Relaxed structures from a DFT study of these cases:
- an O vacancy with added H near the interface of amorphous Al2O3 on amorphous InGaZnO4
- an O vacancy near the interface of amorphous Al2O3 on amorphous InGaZnO4

They can include metastable forms and reference structures, such as a clean host or a free molecule. Learned potentials proposed many of the starting structures, and made any amorphous part.

A periodic cell (Al52Ga20HIn20O157Zn20, charge +1), relaxed in r2SCAN:
270
Lattice="11 0 0 0 11 0 0 0 25.6374" pbc="T T T"
O 7.57 9.465 0.224
O 0.29 9.909 0.199
Ga 8.294 3.726 0.323
In 2.562 3.954 0.509
O 5.677 7.157 0.632
Zn 3.581 0.555 0.741
Zn 7.027 0.25 0.797
O 8.947 5.326 1.049
Ga 5.69 5.282 1.077
In 3.57 7.503 1.132
O 1.394 7.718 1.146
In 9.415 9.099 1.051
O 5.857 3.237 1.172
In 10.93 6.14 1.161
O 3.838 5.373 1.344
O 9.107 2.67 1.62
O 0.395 0.967 1.732
O 3.111 2.213 1.693
Zn 0.014 2.907 1.677
O 3.303 9.871 1.697
Zn 1.429 9.652 1.831
O 0.938 4.524 2.157
O 5.791 0.326 2.404
O 8.707 10.669 2.378
O 9.625 7.541 2.516
Ga 5.739 2.163 2.589
O 6.399 5.587 2.847
Zn 8.422 5.83 2.909
Ga 10.286 0.347 3.047
O 4.293 7.731 3.12
O 0.314 9.756 3.443
Ga 2.839 2.091 3.486
Zn 8.841 2.947 3.514
In 4.209 9.932 3.577
O 1.064 6.766 3.739
O 7.125 2.194 3.818
O 4.582 2.77 3.923
Zn 4.977 4.783 3.966
Ga 1.323 4.926 3.974
Ga 10.694 7.984 3.961
In 7.317 10.982 4.13
O 1.521 3.054 4.243
O 9.391 4.63 4.22
In 6.047 7.395 4.306
O 2.897 0.507 4.439
O 10.039 1.511 4.444
Zn 2.888 7.16 4.35
O 3.193 5.217 4.59
O 5.96 9.463 4.551
O 7.943 6.989 5.002
Zn 1.442 10.151 5.015
O 2.925 8.93 5.124
O 8.737 10.099 5.402
Ga 5.825 2.565 5.478
O 6.217 4.384 5.527
Zn 0.148 2.964 5.603
O 10.685 8.219 5.754
O 6.643 1.009 5.945
O 0.871 4.957 5.944
In 8.346 5.092 5.945
O 4.993 6.915 6.106
In 9.688 0.592 6.434
Zn 2.904 1.013 6.514
In 2.821 4.207 6.47
O 4.245 2.519 6.596
In 8.673 8.332 6.59
Zn 0.344 6.635 6.731
O 0.714 10.836 6.667
In 3.919 8.462 6.932
O 1.621 2.493 7.027
O 9.777 2.683 7.004
Zn 5.712 5.51 7.315
O 4.143 10.624 7.31
O 9.451 6.41 7.357
O 1.793 7.822 7.572
O 6.994 8.954 7.749
In 6.38 10.97 7.687
O 7.491 4.529 7.802
Ga 0.778 9.392 7.814
O 4.066 4.629 8.144
O 8.444 0.549 8.173
In 8.132 2.679 8.541
Ga 4.442 2.771 8.527
O 10.075 9.165 8.543
O 6.107 1.967 8.637
In 0.295 2.935 8.602
Zn 8.642 5.622 8.978
O 4.201 8.541 9.048
O 5.963 6.28 9.187
Ga 3.842 10.476 9.187
O 1.936 9.939 9.262
O 3.361 1.397 9.428
O 9.647 3.967 9.594
Zn 2.34 7.89 9.56
In 6.332 8.301 9.621
O 10.807 1.316 9.84
O 1.808 3.713 9.829
O 5.62 10.559 9.944
Ga 9.988 8.045 10.038
In 9.204 0.015 10.089
Ga 4.709 5.336 10.113
Zn 1.476 0.508 10.194
O 0.553 7.127 10.175
O 8.365 7.149 10.199
O 4.659 3.485 10.423
Zn 6.115 1.528 10.597
O 8.063 1.777 10.637
O 3.196 6.425 10.645
In 1.286 5.377 10.905
Ga 3.011 2.757 10.993
O 9.934 9.411 11.344
In 9.478 3.059 11.579
O 2.063 1.37 11.798
Zn 7.537 6.317 11.828
O 3.291 9.273 11.801
O 5.43 5.961 11.895
Ga 4.228 7.519 11.912
O 5.867 8.533 11.971
Zn 4.996 10.343 12.055
O 0.066 4.3 12.237
O 5.15 1.238 12.253
O 8.127 4.532 12.298
O 2.755 4.108 12.427
O 10.059 1.286 12.796
Ga 0.863 1.064 13.135
Ga 9.848 8.728 13.053
Zn 4.271 5.024 13.223
O 8.273 7.682 13.182
Ga 2.279 8.997 13.327
Al 1.3 3.934 13.403
O 0.591 7.952 13.435
O 3.329 7.259 13.509
Ga 6.701 8.495 13.718
Ga 5.822 1.952 13.755
O 5.615 3.791 13.825
Al 7.356 4.093 13.769
O 1.361 10.542 13.975
O 7.685 2.347 14.054
O 6.343 10.254 14.057
O 1.084 2.481 14.289
O 9.537 9.795 14.519
O 1.294 5.187 14.6
In 9.113 0.895 14.689
Al 0.798 6.868 14.824
O 7.443 5.441 14.932
O 3.191 9.252 15.048
O 5.778 7.591 15.202
O 4.176 5.681 15.287
Al 3.78 7.557 15.327
O 5.227 1.401 15.439
O 10.221 7.016 15.607
Al 1.926 10.303 15.724
Al 6.134 10.88 15.681
Al 5.845 5.63 15.806
O 2.934 3.365 15.906
H 0.272 4.692 15.914
Al 2.615 5.125 15.973
O 2.124 6.978 15.962
Al 9.841 8.823 15.98
Al 1.243 2.415 16.098
Al 8.583 6.347 16.055
O 7.79 0.16 16.25
O 10.323 1.832 16.172
O 8.22 8.132 16.337
O 2.098 0.909 16.354
O 0.437 9.504 16.43
Al 4.472 2.692 16.476
O 0.331 4.027 16.616
O 5.679 4.028 16.737
O 5.516 9.694 16.794
Al 6.526 8.174 16.924
Al 9.631 3.236 17.012
O 8.827 4.854 17.013
O 6.735 6.299 17.293
O 4.119 7.606 17.333
O 7.924 2.592 17.353
Al 7.198 4.159 17.637
O 2.694 10.041 17.68
Al 7.854 0.925 17.844
O 2.526 5.161 17.772
Al 4.212 9.265 17.893
O 4.193 1.855 17.989
O 1.375 2.446 18.141
Al 2.539 0.937 18.212
Al 0.941 9.449 18.166
Al 2.779 6.828 18.266
Al 1.202 4.24 18.573
O 1.365 7.8 18.592
O 6.411 0.382 18.683
O 10.052 3.248 18.745
O 6.777 8.414 18.704
O 10.205 8.95 18.689
O 9.332 0.638 18.779
O 0.864 0.097 18.93
O 0.048 5.546 18.891
Al 10.85 1.671 18.985
Al 7.202 6.692 19.127
O 7.446 4.629 19.323
O 8.936 6.666 19.287
Al 10.695 7.269 19.298
Al 9.409 4.878 19.371
Al 5.058 1.39 19.528
O 4.558 9.25 19.658
Al 9.483 10.15 19.749
O 3.299 0.736 19.94
O 3.471 6.659 19.913
Al 6.372 9.851 19.852
O 1.915 4.149 20.296
O 5.945 6.289 20.313
O 5.958 2.701 20.461
O 0.475 1.799 20.644
O 7.98 10.102 20.566
Al 1.012 0.066 20.84
Al 6.119 4.529 20.803
Al 4.848 7.657 20.757
O 5.546 0.251 20.93
O 2.047 9.611 20.856
Al 2.956 5.405 21.028
O 0.076 7.337 21.026
Al 3.753 10.31 21.037
O 9.754 4.624 21.068
O 10.439 10.312 21.171
Al 1.369 2.973 21.521
O 6.224 8.667 21.456
O 4.369 4.495 21.626
Al 1.64 8.067 21.795
Al 6.572 1.569 21.851
Al 0.066 5.701 21.914
O 3.641 8.225 22.006
O 1.866 6.221 22.146
Al 7.573 9.539 22.2
O 8.231 2.272 22.269
O 7.157 4.803 22.302
O 2.726 2.373 22.518
Al 8.802 4.099 22.458
O 1.064 0.295 22.636
O 0.549 3.979 22.671
O 3.881 10.853 22.824
Al 4.147 3.327 22.949
O 6.983 0.044 23.043
O 9.052 9.019 23.044
Al 10.605 10.159 22.958
O 5.605 2.345 23.151
O 9.814 5.876 23.192
O 0.742 8.726 23.288
Al 2.509 0.799 23.376
O 5.004 6.388 23.541
Al 4.156 7.874 23.65
Al 6.559 5.728 23.711
Al 9.281 7.406 23.82
Al 5.362 10.791 23.819
Al 8.695 1.664 23.895
O 10.003 0.502 24.202
O 9.323 3.481 24.186
O 7.566 7.125 24.198
O 5.386 9.072 24.249
Al 0.098 3.952 24.346
O 4.058 3.454 24.706
O 2.854 8.045 24.793
O 2.18 0.562 25.039
Al 5.721 2.62 25.045
Al 1.061 8.355 25.036
O 6.691 4.567 25.073
O 7.513 1.928 25.21
O 1.002 5.176 25.204
Al 6.573 8.195 25.225
O 5.216 0.79 25.283
O 10.26 7.653 25.273
O 0.593 2.593 25.355
Al 0.457 0.757 25.517

A periodic cell (Al52Ga20HIn20O157Zn20, charge +3), relaxed in r2SCAN:
270
Lattice="11 0 0 0 11 0 0 0 25.6374" pbc="T T T"
O 0.277 9.907 0.229
Ga 8.297 3.71 0.317
O 7.554 9.457 0.255
In 2.57 3.952 0.508
Zn 3.562 0.552 0.725
O 5.679 7.16 0.663
Zn 6.973 0.239 0.757
Ga 5.696 5.283 1.076
O 8.955 5.305 1.067
In 3.569 7.489 1.13
In 9.403 9.093 1.057
O 5.86 3.235 1.185
In 10.929 6.133 1.155
O 1.392 7.712 1.172
O 3.844 5.36 1.383
O 9.104 2.654 1.63
O 0.411 0.975 1.744
O 3.123 2.21 1.702
Zn 0.01 2.914 1.656
O 3.299 9.886 1.716
Zn 1.429 9.65 1.835
O 0.924 4.522 2.192
O 5.8 0.317 2.429
O 8.723 10.646 2.426
O 9.623 7.535 2.539
Ga 5.739 2.157 2.591
O 6.403 5.597 2.866
Zn 8.43 5.817 2.904
Ga 10.299 0.353 3.044
O 4.294 7.739 3.129
Ga 2.849 2.086 3.485
Zn 8.84 2.945 3.506
O 0.326 9.761 3.466
In 4.223 9.935 3.573
O 7.123 2.192 3.835
O 1.061 6.765 3.802
O 4.593 2.764 3.941
Zn 4.969 4.774 3.941
Ga 1.337 4.927 3.989
Ga 10.698 7.997 3.967
In 7.322 10.974 4.124
O 1.579 3.067 4.3
O 9.379 4.617 4.25
Zn 2.888 7.17 4.343
In 6.042 7.393 4.295
O 2.916 0.513 4.463
O 10.057 1.51 4.458
O 3.207 5.23 4.614
O 5.958 9.466 4.585
O 7.924 6.987 5.025
Zn 1.457 10.173 5.016
O 2.925 8.937 5.134
O 8.716 10.092 5.432
Ga 5.858 2.564 5.474
O 6.214 4.392 5.535
Zn 0.164 2.946 5.606
O 10.663 8.215 5.769
In 8.327 5.094 5.949
O 6.724 1.037 5.985
O 0.882 4.936 5.988
O 5.016 6.931 6.122
In 9.686 0.586 6.421
Zn 2.96 1.01 6.511
In 2.844 4.167 6.454
O 4.295 2.501 6.622
In 8.662 8.313 6.577
Zn 0.34 6.628 6.705
O 0.699 10.825 6.669
In 3.916 8.461 6.92
O 1.655 2.465 7.043
O 9.81 2.652 7.027
Zn 5.703 5.494 7.302
O 4.181 10.607 7.306
O 9.445 6.41 7.376
O 1.778 7.827 7.573
In 6.42 10.946 7.682
O 7.503 4.494 7.801
O 7.053 8.936 7.793
Ga 0.79 9.404 7.826
O 4.073 4.619 8.136
O 8.486 0.519 8.19
In 8.157 2.65 8.542
Ga 4.485 2.768 8.552
In 0.324 2.935 8.599
O 10.106 9.206 8.613
O 6.147 1.958 8.68
Zn 8.628 5.598 8.981
O 4.206 8.522 9.037
O 5.973 6.263 9.178
Ga 3.9 10.452 9.185
O 1.972 9.926 9.261
O 3.429 1.359 9.446
Zn 2.331 7.882 9.542
O 9.642 3.926 9.596
In 6.307 8.278 9.623
O 10.923 1.285 9.8
O 1.816 3.725 9.826
O 5.726 10.5 9.849
In 9.348 0.013 10.046
Ga 9.981 8.021 10.047
Ga 4.703 5.345 10.11
Zn 1.601 0.517 10.201
O 0.539 7.11 10.185
O 8.357 7.14 10.186
O 4.647 3.505 10.419
Zn 6.187 1.396 10.59
O 8.137 1.683 10.634
O 3.19 6.445 10.627
In 1.308 5.379 10.934
Ga 3.023 2.791 11.013
O 9.841 9.41 11.33
In 9.464 3.049 11.604
O 2.104 1.396 11.816
Zn 7.518 6.323 11.827
O 3.319 9.31 11.816
O 5.417 5.975 11.879
Ga 4.229 7.538 11.903
O 5.888 8.531 11.928
O 5.203 1.222 12.225
O 0.055 4.298 12.221
O 8.107 4.533 12.257
Zn 4.989 10.33 12.265
O 2.733 4.155 12.418
O 10.076 1.28 12.77
Ga 0.88 1.078 13.138
Ga 9.834 8.75 13.064
Zn 4.248 5.067 13.248
O 8.271 7.688 13.154
Ga 2.268 9 13.324
Al 1.28 3.95 13.409
O 0.564 7.961 13.4
O 3.319 7.266 13.484
Ga 5.824 1.987 13.733
Al 7.348 4.119 13.749
Ga 6.701 8.465 13.726
O 5.607 3.813 13.778
O 7.695 2.369 14.005
O 6.258 10.222 14.027
O 1.349 10.542 13.958
O 1.072 2.494 14.282
O 9.515 9.815 14.515
O 1.265 5.211 14.585
In 9.115 0.919 14.687
Al 0.765 6.889 14.816
O 7.425 5.473 14.896
O 3.191 9.267 15.02
O 5.759 7.597 15.178
O 4.161 5.695 15.273
Al 3.765 7.571 15.328
O 5.208 1.416 15.395
O 10.193 7.041 15.598
Al 1.928 10.312 15.726
Al 6.096 10.886 15.661
Al 5.834 5.64 15.8
O 2.922 3.387 15.884
H 0.236 4.713 15.922
O 2.107 7.003 15.93
Al 2.591 5.146 15.966
Al 9.821 8.845 15.996
Al 1.238 2.432 16.098
Al 8.555 6.362 16.06
O 7.758 0.174 16.206
O 10.316 1.844 16.154
O 2.098 0.926 16.333
O 8.19 8.159 16.308
O 0.429 9.516 16.41
Al 4.456 2.705 16.457
O 0.319 4.038 16.609
O 5.677 4.034 16.707
O 5.496 9.699 16.779
Al 6.511 8.186 16.927
Al 9.62 3.243 17.007
O 8.805 4.849 16.978
O 7.913 2.584 17.334
O 6.734 6.317 17.268
O 4.105 7.614 17.321
Al 7.189 4.147 17.629
O 2.684 10.047 17.65
Al 7.84 0.918 17.823
O 2.515 5.179 17.76
Al 4.2 9.273 17.894
O 4.192 1.864 17.966
O 1.363 2.454 18.126
Al 2.533 0.948 18.201
Al 0.931 9.454 18.151
Al 2.779 6.835 18.283
Al 1.206 4.247 18.579
O 1.361 7.807 18.584
O 6.4 0.38 18.669
O 10.03 3.246 18.74
O 6.764 8.416 18.701
O 10.19 8.949 18.656
O 9.323 0.627 18.75
O 0.86 0.099 18.918
O 0.043 5.543 18.894
Al 10.836 1.672 18.979
Al 7.195 6.691 19.126
O 7.433 4.638 19.308
O 8.931 6.667 19.267
Al 10.691 7.269 19.292
Al 9.402 4.878 19.376
Al 5.056 1.401 19.514
O 4.546 9.254 19.657
Al 9.472 10.144 19.733
O 3.3 0.746 19.918
O 3.467 6.658 19.918
Al 6.363 9.856 19.852
O 1.919 4.146 20.294
O 5.941 6.296 20.319
O 5.95 2.709 20.458
O 0.47 1.799 20.633
O 7.973 10.102 20.56
Al 0.999 0.064 20.833
Al 6.11 4.536 20.808
Al 4.84 7.662 20.762
O 5.541 0.26 20.924
O 2.051 9.621 20.862
Al 2.95 5.407 21.038
O 0.07 7.344 21.022
Al 3.75 10.332 21.024
O 9.739 4.634 21.074
O 10.432 10.3 21.155
Al 1.364 2.971 21.517
O 6.21 8.678 21.46
O 4.366 4.505 21.642
Al 6.564 1.575 21.846
Al 1.638 8.068 21.797
Al 0.057 5.705 21.914
O 3.629 8.202 22.016
O 1.852 6.219 22.15
Al 7.57 9.541 22.195
O 8.225 2.271 22.271
O 7.151 4.802 22.31
O 2.719 2.372 22.522
Al 8.794 4.089 22.46
O 1.044 0.3 22.631
O 0.539 3.973 22.667
O 3.872 10.853 22.819
Al 10.595 10.154 22.948
O 6.981 0.046 23.047
Al 4.141 3.325 22.952
O 9.045 9.018 23.047
O 5.599 2.34 23.157
O 9.825 5.873 23.212
O 0.736 8.728 23.298
Al 2.494 0.793 23.368
O 5.001 6.388 23.596
Al 6.559 5.726 23.718
Al 4.146 7.873 23.659
Al 9.28 7.406 23.824
Al 5.353 10.79 23.809
Al 8.682 1.648 23.892
O 9.995 0.493 24.213
O 9.316 3.474 24.196
O 7.568 7.121 24.215
Al 0.093 3.952 24.341
O 5.375 9.075 24.262
O 4.058 3.451 24.715
O 2.847 8.047 24.813
O 2.165 0.549 25.034
Al 5.719 2.622 25.045
Al 1.054 8.358 25.044
O 6.692 4.567 25.089
O 7.506 1.924 25.216
O 1.008 5.162 25.222
Al 6.562 8.189 25.229
O 5.212 0.782 25.29
O 10.256 7.651 25.289
O 0.589 2.592 25.36
Al 0.444 0.753 25.514

A periodic cell (Al52Ga20HIn20O157Zn20, charge +3), relaxed in r2SCAN:
270
Lattice="11 0 0 0 11 0 0 0 25.6374" pbc="T T T"
O 7.558 9.468 0.241
O 0.287 9.917 0.211
Ga 8.301 3.718 0.303
In 2.576 3.96 0.49
O 5.683 7.168 0.643
Zn 6.984 0.253 0.745
Zn 3.579 0.559 0.715
In 9.408 9.105 1.04
Ga 5.701 5.293 1.059
O 8.957 5.311 1.057
In 3.575 7.498 1.112
O 5.868 3.248 1.169
In 10.93 6.147 1.153
O 1.399 7.722 1.16
O 3.848 5.367 1.372
O 9.107 2.66 1.619
Zn 0.011 2.924 1.643
O 0.418 0.984 1.732
O 3.132 2.221 1.687
O 3.301 9.894 1.703
Zn 1.431 9.66 1.822
O 0.92 4.53 2.186
O 5.797 0.327 2.413
O 8.72 10.659 2.409
O 9.615 7.548 2.527
Ga 5.733 2.167 2.573
O 6.399 5.609 2.853
Zn 8.424 5.827 2.889
Ga 10.296 0.366 3.025
O 4.29 7.747 3.116
Ga 2.844 2.094 3.467
Zn 8.832 2.955 3.49
O 0.318 9.769 3.451
In 4.22 9.943 3.561
O 7.116 2.2 3.819
O 1.044 6.774 3.789
O 4.586 2.775 3.922
Zn 4.954 4.786 3.918
Ga 1.326 4.935 3.978
Ga 10.684 8.009 3.96
In 7.316 10.983 4.107
O 9.365 4.626 4.24
O 1.579 3.074 4.292
Zn 2.872 7.182 4.316
In 6.034 7.401 4.286
O 2.909 0.52 4.445
O 10.051 1.516 4.444
O 3.195 5.245 4.6
O 5.953 9.475 4.574
O 7.915 7 5.017
Zn 1.45 10.185 4.995
O 2.915 8.944 5.119
O 8.703 10.095 5.419
Ga 5.846 2.572 5.453
O 6.196 4.401 5.516
Zn 0.148 2.95 5.585
O 10.651 8.22 5.765
In 8.303 5.103 5.933
O 6.71 1.045 5.967
O 0.864 4.937 5.97
O 5.015 6.94 6.118
In 9.677 0.587 6.405
In 2.826 4.166 6.432
Zn 2.942 1.012 6.492
O 4.279 2.5 6.599
In 8.648 8.321 6.574
Zn 0.319 6.623 6.692
O 0.688 10.824 6.652
In 3.892 8.455 6.907
O 1.636 2.463 7.022
O 9.791 2.651 7.008
Zn 5.678 5.492 7.295
O 4.165 10.608 7.294
O 9.424 6.412 7.365
O 1.764 7.818 7.559
In 6.392 10.951 7.659
O 7.477 4.494 7.784
O 7.035 8.949 7.794
Ga 0.77 9.393 7.796
O 4.049 4.617 8.114
O 8.46 0.517 8.169
In 8.132 2.646 8.512
Ga 4.461 2.769 8.526
In 0.305 2.93 8.579
O 10.084 9.197 8.583
O 6.122 1.947 8.655
Zn 8.598 5.596 8.966
O 4.185 8.521 9.021
O 5.95 6.253 9.181
O 1.947 9.919 9.241
Ga 3.867 10.453 9.168
O 3.398 1.36 9.429
Zn 2.312 7.876 9.534
O 9.611 3.922 9.568
In 6.279 8.272 9.607
O 10.889 1.275 9.767
O 1.797 3.717 9.799
O 5.676 10.502 9.882
In 9.315 0.006 10.023
Ga 9.963 8.012 10.018
Ga 4.691 5.333 10.13
Zn 1.557 0.5 10.189
O 0.516 7.095 10.164
O 8.333 7.142 10.167
O 4.639 3.487 10.393
Zn 6.148 1.437 10.577
O 8.104 1.679 10.621
O 3.171 6.439 10.62
In 1.296 5.366 10.921
Ga 3.003 2.767 10.986
O 9.819 9.401 11.304
In 9.424 3.066 11.569
O 2.055 1.384 11.797
Zn 7.479 6.334 11.809
O 3.289 9.287 11.804
O 5.387 5.968 11.886
Ga 4.21 7.53 11.903
O 5.867 8.531 11.932
Zn 4.982 10.327 12.139
O 5.138 1.222 12.201
O 0.028 4.274 12.19
O 8.062 4.539 12.232
O 2.718 4.116 12.373
O 10.049 1.289 12.74
Ga 9.827 8.705 13.028
Ga 0.853 1.07 13.142
O 8.245 7.679 13.139
Zn 4.151 5.106 13.299
Ga 2.249 8.987 13.324
Al 1.258 3.927 13.375
O 0.556 7.943 13.368
O 3.319 7.253 13.491
Ga 5.727 2.004 13.708
Al 7.277 4.136 13.714
Ga 6.681 8.477 13.726
O 5.537 3.829 13.763
O 7.614 2.374 13.931
O 6.343 10.26 14.022
O 1.33 10.536 13.955
O 1.055 2.486 14.282
In 8.932 0.847 14.493
O 1.366 5.236 14.455
O 9.507 9.81 14.458
Al 0.736 6.828 14.778
O 7.389 5.469 14.884
O 3.158 9.256 15.023
O 5.742 7.61 15.174
O 4.114 5.703 15.327
O 5.206 1.421 15.393
Al 3.714 7.553 15.35
O 10.162 7.082 15.513
Al 1.912 10.326 15.722
Al 6.101 10.899 15.658
Al 5.801 5.651 15.815
O 2.991 3.396 15.859
O 2.034 7.006 15.937
Al 9.814 8.853 15.947
Al 2.463 5.132 15.972
Al 8.553 6.386 15.993
O 10.283 1.738 16.098
Al 1.39 2.522 16.079
O 7.771 0.214 16.192
O 2.081 0.941 16.331
O 8.18 8.182 16.277
O 0.374 9.598 16.425
Al 4.502 2.724 16.471
O 0.447 3.992 16.578
H 10.23 0.977 16.701
O 5.726 4.03 16.707
O 5.491 9.717 16.773
Al 6.505 8.197 16.908
Al 9.784 3.393 16.968
O 8.849 4.924 16.958
O 8.04 2.643 17.268
O 6.726 6.335 17.262
O 4.076 7.631 17.305
Al 7.26 4.176 17.59
O 2.67 10.065 17.641
Al 7.856 0.996 17.801
O 2.526 5.178 17.768
Al 4.186 9.284 17.881
O 4.209 1.863 17.961
Al 2.548 0.951 18.216
O 1.416 2.418 18.199
Al 0.922 9.47 18.159
Al 2.763 6.835 18.274
Al 1.142 4.251 18.477
O 6.434 0.432 18.646
O 1.361 7.831 18.583
O 9.381 0.666 18.674
O 10.1 3.287 18.728
O 6.773 8.44 18.677
O 10.189 8.966 18.667
O 0.022 5.585 18.85
O 0.858 0.101 18.954
Al 10.892 1.72 19.047
Al 7.202 6.717 19.109
O 7.468 4.639 19.283
O 8.925 6.701 19.32
Al 10.688 7.292 19.293
Al 9.409 4.918 19.386
Al 5.067 1.413 19.511
O 4.56 9.272 19.635
Al 9.495 10.188 19.715
Al 6.381 9.878 19.824
O 3.319 0.743 19.92
O 3.474 6.685 19.906
O 1.875 4.189 20.272
O 5.949 6.3 20.29
O 5.967 2.721 20.445
O 7.988 10.16 20.529
O 0.468 1.803 20.698
Al 4.858 7.674 20.738
Al 6.12 4.546 20.785
Al 1.01 0.064 20.857
O 5.563 0.268 20.904
O 2.057 9.623 20.861
Al 2.948 5.417 21.001
O 0.089 7.345 21.018
Al 3.763 10.321 21.025
O 9.769 4.631 21.07
O 10.429 10.323 21.16
O 6.246 8.688 21.419
Al 1.381 3.012 21.507
O 4.367 4.511 21.609
Al 6.578 1.588 21.833
Al 1.649 8.073 21.788
Al 0.086 5.711 21.91
O 3.666 8.245 21.997
O 1.886 6.24 22.147
Al 7.591 9.565 22.162
O 8.238 2.286 22.258
O 7.162 4.816 22.289
O 2.728 2.383 22.506
Al 8.807 4.107 22.45
O 1.064 0.276 22.651
O 0.57 4.002 22.676
O 3.892 10.874 22.81
Al 4.149 3.341 22.931
O 6.996 0.06 23.031
O 9.05 9.028 23.034
Al 10.601 10.156 22.951
O 5.609 2.358 23.14
O 9.836 5.881 23.2
O 0.734 8.719 23.289
Al 2.512 0.809 23.362
O 5.011 6.399 23.569
Al 4.158 7.885 23.641
Al 6.568 5.737 23.699
Al 9.29 7.415 23.808
Al 5.37 10.801 23.798
Al 8.693 1.661 23.878
O 10.002 0.505 24.207
O 9.326 3.487 24.185
O 7.579 7.127 24.204
O 5.388 9.085 24.245
Al 0.099 3.972 24.339
O 4.066 3.466 24.697
O 2.857 8.056 24.796
O 2.182 0.574 25.03
Al 5.727 2.638 25.025
Al 1.061 8.361 25.032
O 6.696 4.576 25.07
O 7.515 1.938 25.201
O 1.012 5.18 25.222
Al 6.572 8.197 25.212
O 5.225 0.796 25.276
O 10.258 7.66 25.28
O 0.597 2.608 25.352
Al 0.457 0.766 25.499
